Relaxed structures: P6/mmm MgB2(10-10) on Pm-3n W(111)

4 cells of MgB2(10-10) on 1 of W(111), with [2-42-3] along [10-1]; the film is strained by +2.0% and +0.6% in the plane and −0.2% along its normal. The learned potential PET-MAD placed the film on the substrate, for up to three pairs of terminations. DFT then relaxed up to 6 Å on each side of the interface, with the rest of the substrate held and the rest of the film rigid, and the same atoms of each slab alone.

The interface (40 B, 20 Mg and 32 W atoms), relaxed in r2SCAN+rVV10:
92
Lattice="7.1235 0 0 -3.5617 6.1691 0 0 0 38.4" pbc="T T F"
W 1.674 0.272 7.591
W 6.058 1.296 7.59
W 2.984 4.595 7.586
W 3.565 2.057 8.085
W 0.815 2.573 8.816
W -1.729 4.174 8.817
W 0.931 5.581 8.812
W 0.005 0 9.642
W 2.724 0.523 10.306
W 5.309 2.091 10.306
W 2.656 3.55 10.307
W 0.002 4.113 11.008
W 0.887 1.541 11.727
W -2.668 4.627 11.728
W 1.782 6.165 11.728
W 3.562 2.056 12.476
W -0.884 2.568 13.196
W 1.764 4.112 13.192
W -0.882 5.649 13.189
W 3.551 6.162 13.903
W 4.452 0.534 14.661
W 1.79 2.065 14.662
W 4.467 3.575 14.67
W 0.018 4.112 15.401
W -1.817 6.12 16.012
W -0.839 1.59 16.106
W 2.667 4.625 16.083
W 3.557 2.067 16.947
W 0.772 5.807 17.516
W -1.708 4.03 17.699
W 1.002 2.622 17.766
B 2.201 0.507 18.141
W 3.482 6.099 18.117
B 5.566 1.706 18.375
B 3.157 3.735 18.422
B 0.162 4.356 18.843
B 4.438 2.671 19.333
B 1.815 4.355 19.381
B -0.938 5.611 19.44
B -0.087 1.384 19.601
Mg 2.2 1.893 20.287
Mg 4.847 0.37 20.36
Mg 3.979 4.94 20.509
Mg -0.618 3.408 20.603
B 4.334 2.643 21.175
B 1.725 4.277 21.224
B -0.961 5.775 21.224
B -0.057 1.2 21.274
B 1.276 0.4 22.108
B 5.668 1.883 22.131
B 3.021 3.446 22.076
B 0.376 5.005 22.104
Mg 3.472 1.138 22.996
Mg 0.832 2.695 23.032
Mg -1.869 4.236 23.05
Mg 2.585 5.766 23.024
B 1.249 0.367 23.877
B 5.702 1.909 23.877
B 3.03 3.452 23.877
B 0.359 4.994 23.877
B -0.086 1.138 24.761
B 4.366 2.681 24.761
B 1.695 4.223 24.761
B -0.977 5.765 24.761
Mg 4.811 0.367 25.644
Mg 2.14 1.909 25.644
Mg -0.531 3.452 25.644
Mg 3.921 4.994 25.644
B -0.085 1.139 26.531
B 4.367 2.681 26.531
B 1.696 4.223 26.531
B -0.976 5.766 26.531
B 1.251 0.367 27.382
B 5.703 1.909 27.382
B 3.031 3.452 27.382
B 0.36 4.994 27.382
Mg 3.475 1.14 28.233
Mg 0.804 2.682 28.233
Mg -1.867 4.224 28.233
Mg 2.585 5.766 28.233
B 1.25 0.368 29.185
B 5.702 1.91 29.185
B 3.031 3.452 29.185
B 0.36 4.994 29.185
B -0.084 1.141 29.939
B 4.368 2.683 29.939
B 1.697 4.225 29.939
B -0.975 5.768 29.939
Mg 4.809 0.368 30.862
Mg 2.138 1.911 30.862
Mg -0.534 3.453 30.862
Mg 3.919 4.995 30.862

The strained slab of P6/mmm MgB2(10-10) alone (40 B and 20 Mg atoms), relaxed in r2SCAN+rVV10:
60
Lattice="7.1235 0 0 -3.5617 6.1691 0 0 0 25.6" pbc="T T F"
B 1.259 0.377 6.818
B 5.711 1.92 6.818
B 3.039 3.462 6.818
B 0.368 5.004 6.817
B -0.077 1.148 7.261
B 4.375 2.691 7.261
B 1.704 4.233 7.261
B -0.968 5.775 7.261
Mg 4.82 0.377 8.295
Mg 2.149 1.919 8.295
Mg -0.523 3.462 8.295
Mg 3.93 5.004 8.295
B -0.077 1.148 9.151
B 4.375 2.69 9.151
B 1.704 4.233 9.151
B -0.968 5.775 9.151
B 1.258 0.377 10.005
B 5.711 1.919 10.005
B 3.039 3.462 10.005
B 0.368 5.004 10.005
Mg 3.485 1.148 10.911
Mg 0.813 2.69 10.911
Mg -1.858 4.233 10.911
Mg 2.594 5.775 10.911
B 1.258 0.377 11.779
B 5.711 1.919 11.779
B 3.039 3.462 11.779
B 0.368 5.004 11.779
B -0.077 1.148 12.662
B 4.375 2.69 12.662
B 1.704 4.233 12.662
B -0.968 5.775 12.662
Mg 4.82 0.377 13.546
Mg 2.149 1.919 13.546
Mg -0.522 3.462 13.546
Mg 3.93 5.004 13.546
B -0.076 1.149 14.432
B 4.376 2.691 14.432
B 1.704 4.233 14.432
B -0.967 5.775 14.432
B 1.26 0.377 15.283
B 5.712 1.919 15.283
B 3.04 3.462 15.283
B 0.369 5.004 15.283
Mg 3.485 1.149 16.135
Mg 0.813 2.692 16.135
Mg -1.858 4.234 16.135
Mg 2.594 5.776 16.135
B 1.259 0.377 17.087
B 5.712 1.92 17.087
B 3.04 3.462 17.087
B 0.369 5.004 17.087
B -0.075 1.151 17.841
B 4.377 2.693 17.841
B 1.706 4.235 17.841
B -0.966 5.777 17.841
Mg 4.818 0.378 18.764
Mg 2.147 1.921 18.764
Mg -0.525 3.463 18.764
Mg 3.928 5.005 18.764

The interface (40 B, 20 Mg and 32 W atoms), relaxed in r2SCAN+rVV10:
92
Lattice="7.1235 0 0 -3.5617 6.1691 0 0 0 38.4" pbc="T T F"
W 0.003 4.116 7.337
W 1.695 0.169 7.918
W 6.131 1.372 7.922
W 2.876 4.621 7.917
W 3.566 2.055 8.5
W 0.84 2.572 9.202
W -1.748 4.155 9.206
W 0.917 5.606 9.2
W 0.004 0.001 10.026
W 2.7 0.521 10.702
W 5.322 2.075 10.705
W 2.663 3.571 10.704
W 0.002 4.113 11.43
W 5.346 0 12.139
W 0.89 1.537 12.139
W 4.45 4.628 12.139
W 3.559 2.058 12.872
W -0.875 2.559 13.609
W 1.78 4.117 13.615
W -0.889 5.646 13.6
W 3.572 6.15 14.321
W 4.434 0.531 15.026
W 1.788 2.071 15.078
W 4.471 3.552 15.085
W 0.005 4.117 15.782
W -0.867 1.51 16.468
W 2.722 4.631 16.538
W -1.817 6.158 16.481
W 3.546 2.021 17.339
W 0.857 5.797 17.792
W -1.783 4.067 18.026
W 0.864 2.618 18.072
B 1.377 0.268 18.743
B 5.659 1.746 18.691
B 2.982 3.522 18.808
B 0.113 4.427 19.15
B 4.362 2.619 19.62
B 0.011 1.1 19.653
B -1.019 5.544 19.74
B 1.669 4.099 19.752
Mg 3.884 4.92 20.542
Mg 4.812 0.257 20.597
Mg 2.18 1.754 20.559
Mg -0.628 3.176 20.74
B -0.083 0.994 21.437
B 4.308 2.523 21.439
B 1.685 4.129 21.516
B -0.983 5.63 21.502
B 1.236 0.23 22.333
B 5.656 1.739 22.339
B 3.009 3.32 22.331
B 0.343 4.855 22.361
Mg 3.448 0.994 23.239
Mg -1.9 4.079 23.249
Mg 2.572 5.625 23.243
Mg 0.788 2.534 23.254
B 1.223 0.217 24.12
B 5.675 1.76 24.12
B 3.003 3.302 24.12
B 0.332 4.844 24.12
B -0.113 0.989 25.003
B 4.339 2.531 25.003
B 1.668 4.073 25.003
B -1.003 5.615 25.003
Mg 4.784 0.217 25.887
Mg 2.113 1.76 25.887
Mg -0.558 3.302 25.887
Mg 3.894 4.844 25.887
B -0.112 0.989 26.773
B 4.34 2.531 26.773
B 1.669 4.074 26.773
B -1.003 5.616 26.773
B 1.224 0.217 27.624
B 5.676 1.76 27.624
B 3.005 3.302 27.624
B 0.333 4.844 27.624
Mg 3.449 0.99 28.476
Mg 0.777 2.532 28.476
Mg -1.894 4.074 28.476
Mg 2.558 5.617 28.476
B 1.224 0.218 29.428
B 5.676 1.76 29.428
B 3.004 3.302 29.428
B 0.333 4.845 29.428
B -0.111 0.991 30.182
B 4.341 2.533 30.182
B 1.67 4.076 30.182
B -1.001 5.618 30.182
Mg 4.782 0.219 31.105
Mg 2.111 1.761 31.105
Mg -0.56 3.303 31.105
Mg 3.892 4.846 31.105
